Relaxed crystal structures

LaGd3 (P63/mmc), relaxed in r2SCAN:
{"group": "P6_3/mmc", "cell": {"a": 7.405, "c": 5.956}, "sites": [["La", "2c", "1/3", "2/3", 0.25], ["Gd", "6h", 0.8375, 0.675, 0.25]]}

Y3Sc (P63/mmc), relaxed in r2SCAN:
{"group": "P6_3/mmc", "cell": {"a": 7.116, "c": 5.734}, "sites": [["Y", "6h", 0.8302, 0.6604, 0.25], ["Sc", "2c", "1/3", "2/3", 0.25]]}
